Relaxed structures: P42/nmc Nb4O5(100) on I-42d CuAlS2(101)

3 cells of Nb4O5(100) on 3 of CuAlS2(101), with [010] along [11-1]; the film is strained by +0.2% and −3.4% in the plane and +1.5% along its normal. The learned potential PET-MAD placed the film on the substrate, for up to three pairs of terminations. DFT then relaxed up to 6 Å on each side of the interface, with the rest of the substrate held and the rest of the film rigid, and the same atoms of each slab alone.

The interface (24 Al, 24 Cu, 48 Nb, 60 O and 48 S atoms), relaxed in r2SCAN+rVV10:
204
Lattice="-2.6386 5.8518 0 -13.193 -5.8518 0 0 0 44.8" pbc="T T F"
S -14.845 -1.872 6.881
S -9.568 -1.872 6.881
S -4.291 -1.872 6.881
Cu -13.29 -3.168 7.49
Cu -8.013 -3.168 7.49
Cu -5.374 2.683 7.49
Cu -13.519 -0.597 8.119
Cu -8.242 -0.597 8.119
Cu -2.965 -0.597 8.119
S -11.763 -4.327 8.42
S -9.125 1.525 8.42
S -3.848 1.525 8.42
Al -10.469 -2.465 8.823
Al -7.831 3.387 8.823
Al -2.554 3.387 8.823
S -11.804 -0.74 9.537
S -6.527 -0.74 9.537
S -3.888 5.112 9.537
Al -13.202 -4.789 10.118
Al -10.564 1.062 10.118
Al -5.286 1.062 10.118
S -9.246 -3.051 10.676
S -6.608 2.801 10.676
S -1.331 2.801 10.676
Cu -13.194 -1.281 11.28
Cu -7.917 -1.281 11.28
Cu -5.279 4.571 11.28
S -14.547 0.474 11.875
S -9.27 0.474 11.875
S -3.993 0.474 11.875
Cu -10.554 -3.618 12.464
Cu -7.916 2.234 12.464
Cu -2.639 2.234 12.464
S -11.874 -1.842 13.084
S -6.596 -1.842 13.084
S -3.958 4.01 13.084
Al -10.554 -0.097 13.641
Al -5.277 -0.097 13.641
Al -2.639 5.755 13.641
S -11.839 1.663 14.23
S -6.562 1.664 14.23
S -1.285 1.664 14.23
Al -13.193 -2.428 14.819
Al -7.916 -2.428 14.819
Al -5.277 3.424 14.819
S -14.512 -0.683 15.377
S -9.235 -0.683 15.377
S -3.958 -0.683 15.377
Cu -13.193 1.093 15.996
Cu -7.916 1.093 15.996
Cu -2.639 1.093 15.996
S -11.908 -2.999 16.585
S -9.27 2.853 16.585
S -3.993 2.853 16.585
Cu -10.554 -1.238 17.174
Cu -5.277 -1.238 17.174
Cu -2.639 4.614 17.174
S -11.874 0.538 17.794
S -6.596 0.538 17.794
S -1.319 0.538 17.794
Al -13.193 -3.569 18.352
Al -10.554 2.283 18.352
Al -5.277 2.283 18.352
S -14.477 -1.809 18.94
S -9.2 -1.809 18.94
S -6.562 4.043 18.94
Al -13.183 -0.052 19.513
Al -7.946 -0.017 19.485
Al -2.596 -0.088 19.6
S -11.83 -4.147 20.081
S -3.981 1.648 20.082
S -9.252 1.728 20.105
Cu -2.735 3.47 20.63
Cu -10.507 -2.382 20.766
Cu -7.841 3.446 20.757
S -6.633 -0.605 21.191
S -11.857 -0.561 21.265
S -4.047 5.127 21.43
Cu -13.114 -4.89 21.823
Cu -5.335 1.167 21.874
Cu -10.748 1.38 21.859
S -1.267 2.781 22.232
S -6.609 2.892 22.643
S -9.329 -2.75 22.756
Al -13.259 -1.31 22.86
Al -8.056 -0.882 22.898
Al -5.281 4.58 23.417
S -14.312 0.592 23.601
S -3.8 0.675 23.581
S -9.274 0.928 23.564
Al -2.149 2.066 24.17
S -6.526 -0.995 24.505
Al -8.049 2.865 24.5
Al -9.805 -4.19 24.627
S -12.31 -1.979 24.718
S -3.264 4.015 24.755
O -1.179 1.166 25.303
Nb -12.561 -4.139 25.987
Nb -8.198 -2.214 25.988
O -9.755 -0.924 26.026
Nb -14.076 -0.699 26.001
Nb -4.089 -0.364 25.972
Nb -9.77 1.126 25.999
Nb -5.369 3.117 25.973
O -5.44 1.136 26.116
Nb -1.146 -0.456 27.085
O -2.815 0.769 27.297
Nb -12.497 1.417 27.253
Nb -8.106 3.353 27.297
O -11.51 -3.143 27.412
O -7.127 -1.215 27.398
O -12.624 -0.66 27.42
O -8.254 1.253 27.385
O -3.894 3.307 27.394
O -13.571 -4.505 27.821
O -15.054 -1.16 27.796
O -9.088 -2.622 27.895
O -10.632 0.768 27.912
O -6.253 2.742 27.904
Nb -10.74 -1.316 27.952
O -4.738 -0.677 27.975
Nb -6.377 0.638 27.981
Nb -1.99 2.627 27.955
O -1.764 -0.77 29.128
Nb -12.442 -3.496 29.306
Nb -8.022 -1.555 29.324
Nb -13.528 -1.074 29.303
Nb -3.617 0.412 29.292
Nb -9.117 0.861 29.317
O -13.274 1.101 29.261
Nb -4.718 2.86 29.311
O -8.852 3.043 29.256
Nb -1.975 2.61 30.636
O -13.502 -4.525 30.738
Nb -10.766 -1.3 30.667
O -15.017 -1.148 30.739
O -4.697 -0.621 30.738
Nb -6.365 0.659 30.676
O -10.617 0.795 30.744
O -6.218 2.751 30.74
O -9.098 -2.579 30.751
O -11.517 -3.125 31.228
O -7.119 -1.174 31.228
O -12.64 -0.648 31.226
O -2.722 0.777 31.228
O -8.242 1.302 31.226
O -3.845 3.253 31.226
Nb -12.487 1.449 31.311
Nb -8.089 3.399 31.311
Nb -3.692 5.35 31.311
Nb -12.596 -4.158 32.67
O -14.335 -2.879 32.67
Nb -8.198 -2.207 32.67
O -9.937 -0.929 32.67
Nb -14.138 -0.731 32.671
Nb -3.8 -0.257 32.67
O -5.539 1.022 32.67
Nb -9.741 1.22 32.671
Nb -5.343 3.17 32.671
Nb -12.472 1.457 33.966
Nb -8.074 3.408 33.966
Nb -3.676 5.358 33.966
O -11.524 -3.142 34.126
O -7.126 -1.191 34.126
O -12.655 -0.637 34.127
O -2.728 0.76 34.126
O -8.258 1.313 34.127
O -3.86 3.264 34.127
O -13.509 -4.509 34.596
O -9.112 -2.559 34.596
O -15.012 -1.169 34.597
O -4.714 -0.608 34.596
O -10.615 0.781 34.597
O -6.217 2.732 34.597
Nb -10.79 -1.305 34.702
Nb -6.393 0.645 34.702
Nb -1.995 2.596 34.702
O -13.283 1.097 35.973
O -8.886 3.048 35.973
O -4.488 4.999 35.973
Nb -12.476 -3.488 36.085
Nb -8.079 -1.538 36.085
Nb -13.55 -1.101 36.083
Nb -3.681 0.413 36.085
Nb -9.153 0.85 36.083
Nb -4.755 2.8 36.083
Nb -10.785 -1.303 37.325
Nb -6.387 0.647 37.325
Nb -1.99 2.598 37.325
O -13.498 -4.532 37.48
O -9.1 -2.581 37.48
O -15.022 -1.144 37.473
O -4.702 -0.631 37.48
O -10.624 0.806 37.473
O -6.226 2.757 37.473
Nb -12.509 1.443 37.664
Nb -8.112 3.394 37.664
Nb -3.714 5.344 37.664
O -11.401 -3.211 37.972
O -7.003 -1.26 37.972
O -12.622 -0.499 37.966
O -2.606 0.691 37.972
O -8.225 1.452 37.966
O -3.827 3.402 37.966

The strained slab of P42/nmc Nb4O5(100) alone (48 Nb and 60 O atoms), relaxed in r2SCAN+rVV10:
108
Lattice="-2.6386 5.8518 0 -13.193 -5.8518 0 0 0 25.92" pbc="T T F"
O -13.455 -2.558 6.361
O -9.058 -0.607 6.361
O -4.66 1.343 6.361
Nb -12.916 -4.01 7.53
Nb -8.519 -2.059 7.53
Nb -14.178 -1.198 7.534
Nb -4.121 -0.109 7.53
Nb -9.781 0.752 7.534
Nb -5.383 2.703 7.534
Nb -12.527 1.375 8.639
Nb -8.129 3.326 8.639
Nb -3.732 5.276 8.639
O -11.584 -3.236 8.829
O -7.186 -1.285 8.829
O -12.71 -0.716 8.819
O -2.789 0.666 8.828
O -8.312 1.234 8.819
O -3.915 3.185 8.819
O -13.558 -4.654 9.391
O -9.16 -2.703 9.391
Nb -10.785 -1.369 9.398
O -15.103 -1.22 9.385
O -4.763 -0.752 9.391
Nb -6.387 0.582 9.398
O -10.705 0.73 9.385
Nb -1.99 2.532 9.398
O -6.307 2.681 9.385
O -13.286 1.036 10.674
O -8.888 2.986 10.674
O -4.491 4.937 10.674
Nb -12.446 -3.567 10.773
Nb -8.048 -1.616 10.773
Nb -13.544 -1.134 10.768
Nb -3.651 0.334 10.773
Nb -9.146 0.816 10.768
Nb -4.749 2.767 10.768
Nb -10.774 -1.36 12.114
Nb -6.376 0.591 12.114
Nb -1.979 2.542 12.114
O -13.525 -4.597 12.19
O -9.127 -2.646 12.19
O -15.039 -1.228 12.188
O -4.73 -0.696 12.19
O -10.642 0.723 12.188
O -6.244 2.674 12.188
O -11.537 -3.195 12.676
O -7.139 -1.245 12.676
O -12.66 -0.719 12.674
O -2.742 0.706 12.676
O -8.263 1.232 12.674
O -3.865 3.182 12.674
Nb -12.507 1.378 12.759
Nb -8.11 3.329 12.759
Nb -3.712 5.279 12.759
Nb -12.616 -4.229 14.118
O -14.355 -2.95 14.118
Nb -8.218 -2.278 14.118
O -9.957 -0.999 14.118
Nb -14.158 -0.802 14.119
Nb -3.821 -0.328 14.118
O -5.559 0.951 14.118
Nb -9.761 1.149 14.119
Nb -5.363 3.099 14.119
Nb -12.492 1.386 15.414
Nb -8.094 3.337 15.414
Nb -3.697 5.288 15.414
O -11.544 -3.212 15.574
O -7.146 -1.262 15.574
O -12.676 -0.708 15.574
O -2.748 0.689 15.574
O -8.278 1.243 15.574
O -3.88 3.193 15.574
O -13.53 -4.58 16.044
O -9.132 -2.63 16.044
O -15.032 -1.24 16.045
O -4.734 -0.679 16.044
O -10.635 0.711 16.045
O -6.237 2.661 16.045
Nb -10.81 -1.376 16.15
Nb -6.413 0.575 16.15
Nb -2.015 2.525 16.15
O -13.304 1.027 17.421
O -8.906 2.977 17.421
O -4.508 4.928 17.421
Nb -12.497 -3.559 17.533
Nb -8.099 -1.609 17.533
Nb -13.571 -1.172 17.531
Nb -3.701 0.342 17.533
Nb -9.173 0.779 17.531
Nb -4.775 2.73 17.531
Nb -10.805 -1.374 18.773
Nb -6.408 0.577 18.773
Nb -2.01 2.527 18.773
O -13.518 -4.603 18.927
O -9.12 -2.652 18.927
O -15.042 -1.215 18.921
O -4.723 -0.701 18.927
O -10.644 0.736 18.921
O -6.247 2.686 18.921
Nb -12.53 1.372 19.112
Nb -8.132 3.323 19.112
Nb -3.734 5.273 19.112
O -11.421 -3.281 19.42
O -7.024 -1.331 19.42
O -12.643 -0.57 19.414
O -2.626 0.62 19.42
O -8.245 1.381 19.414
O -3.847 3.332 19.414

The interface (24 Al, 24 Cu, 48 Nb, 60 O and 48 S atoms), relaxed in r2SCAN+rVV10:
204
Lattice="-2.6386 5.8518 0 -13.193 -5.8518 0 0 0 44.8" pbc="T T F"
S -11.865 -4.226 6.783
S -9.227 1.626 6.783
S -3.95 1.626 6.783
S -11.886 -0.674 7.715
S -6.609 -0.674 7.715
S -3.97 5.178 7.715
Al -10.968 -2.648 7.941
Al -8.329 3.203 7.941
Al -3.052 3.203 7.941
Al -13.182 -4.879 8.421
Al -10.543 0.973 8.421
Al -5.266 0.973 8.421
S -14.42 -3.061 9.124
S -9.143 -3.061 9.124
S -6.504 2.791 9.124
Cu -13.037 -1.278 9.583
Cu -7.759 -1.278 9.583
Cu -5.121 4.574 9.583
S -14.541 0.417 10.237
S -9.264 0.417 10.237
S -3.987 0.417 10.237
Cu -10.596 -3.644 10.787
Cu -7.958 2.208 10.787
Cu -2.68 2.208 10.787
S -11.861 -1.848 11.463
S -6.584 -1.848 11.463
S -3.945 4.004 11.463
Al -10.554 -0.097 12.011
Al -5.277 -0.097 12.011
Al -2.639 5.755 12.011
S -11.839 1.663 12.6
S -6.562 1.664 12.6
S -1.285 1.664 12.6
Al -13.193 -2.428 13.189
Al -7.916 -2.428 13.189
Al -5.277 3.424 13.189
S -14.512 -0.683 13.746
S -9.235 -0.683 13.746
S -3.958 -0.683 13.746
Cu -13.193 1.093 14.366
Cu -7.916 1.093 14.366
Cu -2.639 1.093 14.366
S -11.908 -2.999 14.955
S -9.27 2.853 14.955
S -3.993 2.853 14.955
Cu -10.554 -1.238 15.544
Cu -5.277 -1.238 15.544
Cu -2.639 4.614 15.544
S -11.874 0.538 16.164
S -6.596 0.538 16.164
S -1.319 0.538 16.164
Al -13.193 -3.569 16.721
Al -10.554 2.283 16.721
Al -5.277 2.283 16.721
S -14.477 -1.809 17.31
S -9.2 -1.809 17.31
S -6.562 4.043 17.31
Al -13.193 -0.048 17.899
Al -7.916 -0.048 17.899
Al -2.639 -0.048 17.899
S -11.874 -4.156 18.457
S -9.235 1.696 18.457
S -3.958 1.696 18.457
Cu -10.554 -2.38 19.077
Cu -7.916 3.472 19.077
Cu -2.639 3.472 19.077
S -11.914 -0.606 19.644
S -6.598 -0.614 19.704
S -4.011 5.207 19.679
Cu -13.264 -4.697 20.21
Cu -10.543 1.121 20.239
Cu -5.205 1.141 20.371
S -14.522 -2.883 20.838
S -9.204 -2.94 20.789
S -6.584 2.926 20.895
Al -13.264 -1.083 21.386
Al -7.888 -1.223 21.476
Al -5.222 4.614 21.509
S -9.118 0.587 21.931
S -12.036 -5.305 22.044
S -3.79 0.526 22.159
Al -10.8 -3.447 22.289
Al -2.518 2.318 22.642
Al -7.797 2.281 22.73
S -11.841 -1.607 23.03
S -6.712 -2.003 23.309
S -3.974 3.941 23.323
Cu -10.394 0.05 23.702
S -9.622 -4.125 24.047
S -6.252 1.33 24.061
S -0.997 2.168 24.279
Cu -12.554 -5.467 24.549
Cu -4.236 0.036 24.497
Cu -5.949 3.594 24.682
Cu -10.155 2.156 24.883
Cu -13.784 -1.548 24.961
Nb -6.084 -1.438 25.82
O -3.597 1.47 25.845
Nb -11.855 0.114 25.933
Nb -3.337 4.091 25.866
O -12.048 -2.018 26.048
Nb -7.609 1.863 25.97
Nb -10.501 -3.372 26.136
O -7.721 -0.243 26.114
Nb -1.776 0.702 26.126
Nb -14.724 0.187 27.235
Nb -6.043 4.169 27.244
O -14.933 -1.898 27.338
O -13.695 -4.336 27.353
O -5.05 -0.412 27.359
O -10.486 0.074 27.444
O -6.172 2.082 27.396
O -9.389 -2.357 27.487
Nb -10.4 2.172 27.469
O -4.116 3.516 27.779
O -6.938 -1.858 27.892
O -12.895 -0.423 27.9
O -2.635 0.105 27.948
Nb -4.275 1.43 27.928
O -8.518 1.541 27.907
O -11.383 -3.828 27.996
Nb -13.022 -2.486 27.984
Nb -8.59 -0.552 27.994
O -15.508 -0.085 29.232
Nb -5.889 -0.779 29.326
Nb -1.515 1.152 29.33
Nb -6.994 1.647 29.342
O -11.127 1.856 29.312
Nb -2.614 3.58 29.285
O -6.696 3.827 29.251
Nb -10.33 -2.719 29.389
Nb -11.403 -0.347 29.354
Nb -13.049 -2.48 30.712
Nb -8.623 -0.526 30.712
Nb -4.243 1.433 30.697
O -11.384 -3.759 30.803
O -6.959 -1.813 30.777
O -12.893 -0.39 30.784
O -2.583 0.154 30.774
O -8.487 1.563 30.778
O -4.088 3.522 30.764
O -13.788 -4.312 31.266
O -9.39 -2.361 31.266
O -14.911 -1.835 31.264
O -4.993 -0.41 31.266
O -10.514 0.115 31.264
Nb -14.758 0.262 31.349
O -6.116 2.066 31.264
Nb -10.361 2.212 31.349
Nb -5.963 4.163 31.349
Nb -10.469 -3.394 32.708
O -12.208 -2.116 32.708
Nb -6.072 -1.444 32.708
O -7.811 -0.165 32.708
Nb -12.012 0.033 32.709
Nb -1.674 0.507 32.708
O -3.413 1.786 32.708
Nb -7.614 1.983 32.709
Nb -3.216 3.934 32.709
Nb -14.743 0.27 34.004
Nb -10.345 2.221 34.004
Nb -5.947 4.171 34.004
O -13.795 -4.329 34.164
O -9.397 -2.378 34.164
O -14.927 -1.824 34.164
O -4.999 -0.427 34.164
O -10.529 0.126 34.164
O -6.131 2.077 34.164
O -11.383 -3.746 34.634
O -6.985 -1.795 34.634
O -12.886 -0.406 34.635
O -2.588 0.155 34.634
O -8.488 1.545 34.635
O -4.09 3.496 34.635
Nb -13.061 -2.492 34.74
Nb -8.664 -0.541 34.74
Nb -4.266 1.409 34.74
O -15.555 -0.089 36.011
O -11.157 1.861 36.011
O -6.759 3.812 36.011
Nb -10.35 -2.725 36.123
Nb -5.952 -0.774 36.123
Nb -11.424 -0.337 36.121
Nb -1.555 1.176 36.123
Nb -7.026 1.613 36.121
Nb -2.629 3.564 36.121
Nb -13.056 -2.49 37.363
Nb -8.659 -0.54 37.363
Nb -4.261 1.411 37.363
O -11.371 -3.768 37.517
O -6.974 -1.818 37.517
O -12.895 -0.381 37.511
O -2.576 0.133 37.517
O -8.498 1.57 37.511
O -4.1 3.521 37.511
Nb -14.78 0.256 37.702
Nb -10.383 2.206 37.702
Nb -5.985 4.157 37.702
O -13.672 -4.397 38.01
O -9.275 -2.447 38.01
O -14.894 -1.686 38.004
O -4.877 -0.496 38.01
O -10.496 0.265 38.004
O -6.098 2.215 38.004

The interface (24 Al, 24 Cu, 48 Nb, 60 O and 48 S atoms), relaxed in r2SCAN+rVV10:
204
Lattice="-2.6386 5.8518 0 -13.193 -5.8518 0 0 0 46.08" pbc="T T F"
S -14.845 -1.872 6.933
S -9.568 -1.872 6.933
S -4.291 -1.872 6.933
Cu -13.29 -3.168 7.542
Cu -8.013 -3.168 7.542
Cu -5.374 2.683 7.542
Cu -13.519 -0.597 8.171
Cu -8.242 -0.597 8.171
Cu -2.965 -0.597 8.171
S -11.763 -4.327 8.472
S -9.125 1.525 8.472
S -3.848 1.525 8.472
Al -10.469 -2.465 8.875
Al -7.831 3.387 8.875
Al -2.554 3.387 8.875
S -11.804 -0.74 9.589
S -6.527 -0.74 9.589
S -3.888 5.112 9.589
Al -13.202 -4.789 10.171
Al -10.564 1.062 10.171
Al -5.286 1.062 10.171
S -9.246 -3.051 10.728
S -6.608 2.801 10.728
S -1.331 2.801 10.728
Cu -13.194 -1.281 11.332
Cu -7.917 -1.281 11.332
Cu -5.279 4.571 11.332
S -14.547 0.474 11.927
S -9.27 0.474 11.927
S -3.993 0.474 11.927
Cu -10.554 -3.618 12.516
Cu -7.916 2.234 12.516
Cu -2.639 2.234 12.516
S -11.874 -1.842 13.136
S -6.596 -1.842 13.136
S -3.958 4.01 13.136
Al -10.554 -0.097 13.693
Al -5.277 -0.097 13.693
Al -2.639 5.755 13.693
S -11.839 1.663 14.282
S -6.562 1.664 14.282
S -1.285 1.664 14.282
Al -13.193 -2.428 14.871
Al -7.916 -2.428 14.871
Al -5.277 3.424 14.871
S -14.512 -0.683 15.429
S -9.235 -0.683 15.429
S -3.958 -0.683 15.429
Cu -13.193 1.093 16.049
Cu -7.916 1.093 16.049
Cu -2.639 1.093 16.049
S -11.908 -2.999 16.637
S -9.27 2.853 16.637
S -3.993 2.853 16.637
Cu -10.554 -1.238 17.226
Cu -5.277 -1.238 17.226
Cu -2.639 4.614 17.226
S -11.874 0.538 17.846
S -6.596 0.538 17.846
S -1.319 0.538 17.846
Al -13.193 -3.569 18.404
Al -10.554 2.283 18.404
Al -5.277 2.283 18.404
S -14.477 -1.809 18.992
S -9.2 -1.809 18.992
S -6.562 4.043 18.992
Al -2.669 -0.025 19.545
Al -13.157 -0.062 19.622
Al -7.9 -0.057 19.6
S -3.995 1.698 20.147
S -11.887 -4.178 20.15
S -9.262 1.641 20.176
Cu -10.588 -2.389 20.725
Cu -7.932 3.399 20.747
Cu -2.724 3.509 20.679
S -6.573 -0.639 21.341
S -1.387 -0.574 21.298
S -11.857 -0.611 21.428
Cu -5.363 1.219 21.937
Cu -13.223 -4.693 21.965
Cu -10.321 1.052 22.215
S -9.154 -2.983 22.401
S -1.407 2.944 22.449
S -6.697 2.932 22.64
Al -2.796 -1.089 22.964
Al -7.849 -1.256 23.106
Al -13.242 -1.248 23.106
S -14.489 0.526 23.698
S -3.932 0.758 23.68
S -8.888 0.503 23.953
Al -10.443 -3.646 24.085
Al -2.793 2.692 24.2
Al -7.247 2.057 24.747
S -12.118 -2.215 24.84
S -6.773 -2.229 24.839
S -4.336 4.225 24.776
O -9.472 -3.89 25.53
O -1.82 2.558 25.64
O -6.245 0.835 25.686
Nb -4.538 -0.484 25.915
O -6.996 3.37 25.999
Nb -13.16 -4.298 26.079
Nb -8.98 -1.837 26.127
O -10.32 -0.558 26.418
O -15.649 -0.305 26.364
Nb -10.201 -4.198 27.363
Nb -5.923 -2.39 27.389
Nb -11.527 -1.676 27.432
Nb -6.931 0.184 27.434
Nb -2.49 1.955 27.422
Nb -4.035 5.204 27.37
O -13.061 -0.406 27.465
O -8.541 1.405 27.468
O -4.149 3.209 27.527
Nb -13.054 -4.053 28.749
Nb -4.27 -0.245 28.679
Nb -8.677 -2.121 28.756
O -7.06 3.521 28.848
O -10.355 -0.856 28.938
O -5.913 1.057 28.884
O -11.482 1.635 28.865
O -1.572 3.03 28.864
O -2.685 5.55 28.899
O -6.802 -2.772 29.319
O -12.354 -2.22 29.341
O -2.404 -0.897 29.308
O -11.22 -4.691 29.374
Nb -13.995 -0.93 29.407
O -7.927 -0.313 29.373
Nb -9.57 0.982 29.398
O -3.505 1.557 29.362
Nb -5.149 2.892 29.4
O -5.086 -0.564 30.748
O -9.515 -2.495 30.786
Nb -11.265 -1.213 30.802
Nb -6.853 0.703 30.798
Nb -12.368 1.216 30.79
O -0.726 1.394 30.782
Nb -2.471 2.652 30.785
Nb -7.95 3.144 30.776
Nb -3.57 5.097 30.782
Nb -14.004 -0.983 32.143
Nb -9.606 0.968 32.143
Nb -5.209 2.919 32.143
O -11.218 -4.741 32.227
O -6.82 -2.79 32.227
O -12.339 -2.263 32.227
O -2.422 -0.839 32.227
O -7.942 -0.312 32.227
O -3.544 1.639 32.227
O -10.364 -0.864 32.716
O -5.967 1.087 32.716
O -11.488 1.613 32.714
O -1.569 3.038 32.716
O -7.09 3.564 32.714
O -2.692 5.514 32.714
Nb -13.094 -4.093 32.799
Nb -8.696 -2.142 32.799
Nb -4.298 -0.192 32.799
Nb -10.341 -4.326 34.148
Nb -5.943 -2.375 34.148
Nb -11.436 -1.895 34.148
Nb -1.546 -0.425 34.148
Nb -7.038 0.056 34.148
Nb -2.641 2.006 34.148
O -13.178 -0.62 34.154
O -8.78 1.331 34.154
O -4.382 3.282 34.154
Nb -13.129 -4.108 35.507
Nb -8.731 -2.157 35.507
Nb -4.333 -0.206 35.507
O -10.35 -0.858 35.562
O -5.953 1.093 35.562
O -11.473 1.621 35.564
O -1.555 3.043 35.562
O -7.075 3.571 35.564
O -2.678 5.522 35.564
O -11.213 -4.744 36.086
O -6.815 -2.793 36.086
O -12.332 -2.257 36.084
O -2.418 -0.843 36.086
O -7.934 -0.307 36.084
O -3.537 1.644 36.084
Nb -14.018 -0.992 36.165
Nb -9.62 0.959 36.165
Nb -5.223 2.909 36.165
Nb -11.292 -1.327 37.533
Nb -6.894 0.623 37.533
Nb -12.46 1.264 37.528
Nb -2.497 2.574 37.533
Nb -8.062 3.215 37.528
Nb -3.664 5.165 37.528
O -9.693 -2.573 37.589
O -5.295 -0.623 37.589
O -0.898 1.328 37.589
Nb -13.811 -0.905 38.825
Nb -9.413 1.045 38.825
Nb -5.015 2.996 38.825
O -12.261 -1.951 39.123
O -7.864 0 39.123
O -13.595 0.954 39.106
O -3.466 1.951 39.123
O -9.198 2.905 39.106
O -4.8 4.855 39.106

The strained slab of P42/nmc Nb4O5(100) alone (48 Nb and 60 O atoms), relaxed in r2SCAN+rVV10:
108
Lattice="-2.6386 5.8518 0 -13.193 -5.8518 0 0 0 26.88" pbc="T T F"
O -11.693 1.695 6.834
O -7.296 3.646 6.834
O -2.897 5.596 6.835
O -10.415 -1.093 6.852
O -6.017 0.858 6.853
O -1.619 2.809 6.853
Nb -13.297 -4.206 7.05
Nb -8.9 -2.255 7.049
Nb -4.503 -0.304 7.049
Nb -10.221 -4.399 8.359
Nb -5.823 -2.448 8.358
Nb -11.393 -1.805 8.362
O -13.001 -0.574 8.373
Nb -1.426 -0.498 8.358
Nb -6.995 0.146 8.362
O -8.603 1.377 8.373
Nb -2.598 2.096 8.362
O -4.206 3.327 8.372
Nb -13.055 -4.11 9.694
Nb -8.658 -2.159 9.694
Nb -4.26 -0.209 9.694
O -10.348 -0.892 9.829
O -5.95 1.058 9.829
O -11.471 1.592 9.827
O -1.552 3.009 9.829
O -7.073 3.543 9.827
O -2.676 5.494 9.827
O -11.21 -4.775 10.336
O -6.813 -2.824 10.336
O -12.335 -2.292 10.338
O -2.415 -0.874 10.336
O -7.937 -0.341 10.338
O -3.54 1.609 10.338
Nb -13.965 -0.997 10.383
Nb -9.567 0.953 10.383
Nb -5.17 2.904 10.384
O -9.505 -2.53 11.736
O -5.108 -0.58 11.736
O -0.71 1.371 11.736
Nb -11.255 -1.262 11.753
Nb -6.858 0.689 11.753
Nb -12.354 1.174 11.752
Nb -2.46 2.639 11.753
Nb -7.956 3.124 11.752
Nb -3.559 5.075 11.752
Nb -13.997 -1.012 13.109
Nb -9.599 0.939 13.109
Nb -5.201 2.89 13.109
O -11.21 -4.769 13.193
O -6.813 -2.819 13.193
O -12.332 -2.291 13.193
O -2.415 -0.868 13.193
O -7.934 -0.341 13.193
O -3.536 1.61 13.193
O -10.357 -0.892 13.682
O -5.959 1.058 13.682
O -11.48 1.584 13.68
O -1.562 3.009 13.682
O -7.082 3.535 13.68
O -2.685 5.485 13.68
Nb -13.086 -4.122 13.765
Nb -8.689 -2.171 13.765
Nb -4.291 -0.22 13.765
Nb -10.333 -4.355 15.113
Nb -5.936 -2.404 15.113
Nb -11.429 -1.924 15.113
O -13.17 -0.648 15.12
Nb -1.538 -0.453 15.113
Nb -7.031 0.027 15.113
O -8.773 1.302 15.12
Nb -2.633 1.978 15.113
O -4.375 3.253 15.12
Nb -13.121 -4.137 16.473
Nb -8.723 -2.186 16.473
O -10.343 -0.887 16.527
Nb -4.326 -0.235 16.473
O -5.945 1.064 16.527
O -11.465 1.592 16.53
O -1.548 3.014 16.527
O -7.068 3.542 16.53
O -2.67 5.493 16.53
O -11.205 -4.773 17.052
O -6.808 -2.822 17.052
O -12.325 -2.286 17.05
Nb -14.011 -1.021 17.131
O -2.41 -0.871 17.052
O -7.927 -0.335 17.05
Nb -9.613 0.93 17.131
O -3.529 1.615 17.05
Nb -5.215 2.88 17.131
Nb -11.284 -1.356 18.498
Nb -6.887 0.595 18.498
Nb -12.452 1.236 18.494
Nb -2.489 2.545 18.498
Nb -8.055 3.186 18.494
Nb -3.657 5.137 18.494
O -9.685 -2.602 18.555
O -5.288 -0.651 18.555
O -0.89 1.299 18.555
Nb -13.803 -0.934 19.791
Nb -9.405 1.016 19.791
Nb -5.008 2.967 19.791
O -12.254 -1.979 20.088
O -7.856 -0.029 20.088
O -13.588 0.925 20.072
O -3.458 1.922 20.088
O -9.19 2.876 20.072
O -4.792 4.827 20.072
